Relaxed crystal structures

SrRhAl (P-6m2), relaxed in r2SCAN:
{"group": "P-6m2", "cell": {"a": 4.2, "c": 4.765}, "sites": [["Sr", "1a", 0, 0, 0], ["Rh", "1d", "1/3", "2/3", 0.5], ["Al", "1f", "2/3", "1/3", 0.5]]}

SrRhAl (Pnma), relaxed in r2SCAN:
{"group": "Pnma", "cell": {"a": 7.414, "b": 4.14, "c": 8.682}, "sites": [["Sr", "4c", 0.026, 0.25, 0.6785], ["Rh", "4c", 0.2971, 0.25, 0.3988], ["Al", "4c", 0.1278, 0.25, 0.0489]]}

SrRhAl (P4/nmm), relaxed in r2SCAN:
{"group": "P4/nmm", "origin": 2, "cell": {"a": 4.161, "c": 8.212}, "sites": [["Sr", "2c", 0.25, 0.25, 0.6742], ["Rh", "2c", 0.25, 0.25, 0.1692], ["Al", "2a", 0.75, 0.25, 0]]}

SrRhAl (P4/nmm), relaxed in r2SCAN:
{"group": "P4/nmm", "origin": 2, "cell": {"a": 4.191, "c": 122.306}, "sites": [["Al", "2a", 0.75, 0.25, 0], ["Al", "4f", 0.75, 0.25, 0.0244], ["Al", "4f", 0.75, 0.25, 0.0489], ["Al", "4f", 0.75, 0.25, 0.0733], ["Al", "4f", 0.75, 0.25, 0.0978], ["Al", "4f", 0.75, 0.25, 0.1225], ["Al", "4f", 0.75, 0.25, 0.1472], ["Rh", "2c", 0.25, 0.25, 0.0122], ["Rh", "2c", 0.25, 0.25, 0.9878], ["Rh", "2c", 0.25, 0.25, 0.0367], ["Rh", "2c", 0.25, 0.25, 0.9634], ["Rh", "2c", 0.25, 0.25, 0.0611], ["Rh", "2c", 0.25, 0.25, 0.9389], ["Rh", "2c", 0.25, 0.25, 0.0855], ["Rh", "2c", 0.25, 0.25, 0.9145], ["Rh", "2c", 0.25, 0.25, 0.11], ["Rh", "2c", 0.25, 0.25, 0.8901], ["Rh", "2c", 0.25, 0.25, 0.1344], ["Rh", "2c", 0.25, 0.25, 0.8654], ["Rh", "2c", 0.25, 0.25, 0.1585], ["Sr", "2c", 0.25, 0.25, 0.8309], ["Sr", "2c", 0.25, 0.25, 0.1937], ["Sr", "2c", 0.25, 0.25, 0.7803], ["Sr", "2c", 0.25, 0.25, 0.2464], ["Sr", "2c", 0.25, 0.25, 0.7269], ["Sr", "2c", 0.25, 0.25, 0.2999], ["Sr", "2c", 0.25, 0.25, 0.6734], ["Sr", "2c", 0.25, 0.25, 0.3534], ["Sr", "2c", 0.25, 0.25, 0.6199], ["Sr", "2c", 0.25, 0.25, 0.4068], ["Sr", "2c", 0.25, 0.25, 0.5665], ["Sr", "2c", 0.25, 0.25, 0.4601], ["Sr", "2c", 0.25, 0.25, 0.5132]]}

SrRhAl (P3m1), relaxed in r2SCAN:
{"group": "P3m1", "cell": {"a": 4.23, "c": 136.56}, "sites": [["Rh", "1a", 0, 0, 0], ["Al", "1b", "1/3", "2/3", 0.0047], ["Rh", "1c", "2/3", "1/3", 0.0114], ["Al", "1a", 0, 0, 0.0178], ["Rh", "1b", "1/3", "2/3", 0.0241], ["Al", "1c", "2/3", "1/3", 0.0299], ["Rh", "1a", 0, 0, 0.0366], ["Al", "1b", "1/3", "2/3", 0.0426], ["Rh", "1c", "2/3", "1/3", 0.049], ["Al", "1a", 0, 0, 0.0552], ["Rh", "1b", "1/3", "2/3", 0.0615], ["Al", "1c", "2/3", "1/3", 0.0678], ["Rh", "1a", 0, 0, 0.074], ["Al", "1b", "1/3", "2/3", 0.0803], ["Rh", "1c", "2/3", "1/3", 0.0866], ["Al", "1a", 0, 0, 0.0929], ["Rh", "1b", "1/3", "2/3", 0.0991], ["Al", "1c", "2/3", "1/3", 0.1054], ["Rh", "1a", 0, 0, 0.1117], ["Al", "1b", "1/3", "2/3", 0.118], ["Rh", "1c", "2/3", "1/3", 0.1242], ["Al", "1a", 0, 0, 0.1305], ["Rh", "1b", "1/3", "2/3", 0.1368], ["Al", "1c", "2/3", "1/3", 0.1431], ["Rh", "1a", 0, 0, 0.1493], ["Al", "1b", "1/3", "2/3", 0.1556], ["Rh", "1c", "2/3", "1/3", 0.1619], ["Al", "1a", 0, 0, 0.1682], ["Rh", "1b", "1/3", "2/3", 0.1744], ["Al", "1c", "2/3", "1/3", 0.1807], ["Rh", "1a", 0, 0, 0.187], ["Al", "1b", "1/3", "2/3", 0.1933], ["Rh", "1c", "2/3", "1/3", 0.1995], ["Al", "1a", 0, 0, 0.2058], ["Rh", "1b", "1/3", "2/3", 0.2121], ["Al", "1c", "2/3", "1/3", 0.2184], ["Rh", "1a", 0, 0, 0.2246], ["Al", "1b", "1/3", "2/3", 0.2309], ["Rh", "1c", "2/3", "1/3", 0.2372], ["Al", "1a", 0, 0, 0.2435], ["Rh", "1b", "1/3", "2/3", 0.2497], ["Al", "1c", "2/3", "1/3", 0.256], ["Rh", "1a", 0, 0, 0.2622], ["Al", "1b", "1/3", "2/3", 0.2686], ["Rh", "1c", "2/3", "1/3", 0.2748], ["Al", "1a", 0, 0, 0.2811], ["Rh", "1b", "1/3", "2/3", 0.2873], ["Al", "1c", "2/3", "1/3", 0.2938], ["Rh", "1a", 0, 0, 0.2995], ["Al", "1b", "1/3", "2/3", 0.3068], ["Rh", "1c", "2/3", "1/3", 0.3123], ["Al", "1a", 0, 0, 0.3178], ["Sr", "1b", "1/3", "2/3", 0.3335], ["Sr", "1c", "2/3", "1/3", 0.3605], ["Sr", "1a", 0, 0, 0.3867], ["Sr", "1b", "1/3", "2/3", 0.4128], ["Sr", "1c", "2/3", "1/3", 0.4389], ["Sr", "1a", 0, 0, 0.4651], ["Sr", "1b", "1/3", "2/3", 0.4912], ["Sr", "1c", "2/3", "1/3", 0.5172], ["Sr", "1a", 0, 0, 0.5432], ["Sr", "1b", "1/3", "2/3", 0.5692], ["Sr", "1c", "2/3", "1/3", 0.5951], ["Sr", "1a", 0, 0, 0.6211], ["Sr", "1b", "1/3", "2/3", 0.6471], ["Sr", "1c", "2/3", "1/3", 0.673], ["Sr", "1a", 0, 0, 0.699], ["Sr", "1b", "1/3", "2/3", 0.7249], ["Sr", "1c", "2/3", "1/3", 0.7509], ["Sr", "1a", 0, 0, 0.7769], ["Sr", "1b", "1/3", "2/3", 0.8028], ["Sr", "1c", "2/3", "1/3", 0.8288], ["Sr", "1a", 0, 0, 0.8548], ["Sr", "1b", "1/3", "2/3", 0.8808], ["Sr", "1c", "2/3", "1/3", 0.9068], ["Sr", "1a", 0, 0, 0.9328], ["Sr", "1b", "1/3", "2/3", 0.9588], ["Sr", "1c", "2/3", "1/3", 0.9866]]}

SrRhAl (Imma), relaxed in r2SCAN:
{"group": "Imma", "cell": {"a": 5.604, "b": 5.922, "c": 7.348}, "sites": [["Sr", "4e", 0, 0.25, 0.3579], ["Rh", "4a", 0, 0, 0], ["Al", "4d", 0.25, 0.25, 0.75]]}

SrRhAl (Cmcm), relaxed in r2SCAN:
{"group": "Cmcm", "cell": {"a": 4.046, "b": 11.291, "c": 5.754}, "sites": [["Sr", "4c", 0, 0.2845, 0.25], ["Rh", "4c", 0, 0.5504, 0.25], ["Al", "4a", 0, 0, 0]]}

SrRhAl (P-62m), relaxed in r2SCAN:
{"group": "P-62m", "cell": {"a": 6.89, "c": 4.574}, "sites": [["Sr", "3g", 0.5785, 0, 0.5], ["Al", "3f", 0.2321, 0, 0], ["Rh", "2c", "1/3", "2/3", 0], ["Rh", "1b", 0, 0, 0.5]]}

CaRhAl (Cmcm), relaxed in r2SCAN:
{"group": "Cmcm", "cell": {"a": 3.989, "b": 10.628, "c": 5.664}, "sites": [["Ca", "4c", 0, 0.2825, 0.25], ["Rh", "4c", 0, 0.554, 0.25], ["Al", "4a", 0, 0, 0]]}

SrRhAl (P213), relaxed in r2SCAN:
{"group": "P2_13", "cell": {"a": 6.639}, "sites": [["Sr", "4a", 0.1565, 0.1565, 0.1565], ["Rh", "4a", 0.4216, 0.4216, 0.4216], ["Al", "4a", 0.8487, 0.8487, 0.8487]]}

SrRhAl (I4/mmm), relaxed in r2SCAN:
{"group": "I4/mmm", "cell": {"a": 4.217, "c": 72.728}, "sites": [["Sr", "4e", 0, 0, 0.0969], ["Sr", "4e", 0, 0, 0.1845], ["Sr", "4e", 0, 0, 0.2718], ["Sr", "4e", 0, 0, 0.3592], ["Rh", "8g", 0, 0.5, 0.0204], ["Rh", "8g", 0, 0.5, 0.0615], ["Al", "2a", 0, 0, 0], ["Al", "2b", 0, 0, 0.5], ["Al", "4e", 0, 0, 0.0424], ["Al", "4e", 0, 0, 0.4206], ["Al", "4e", 0, 0, 0.459]]}
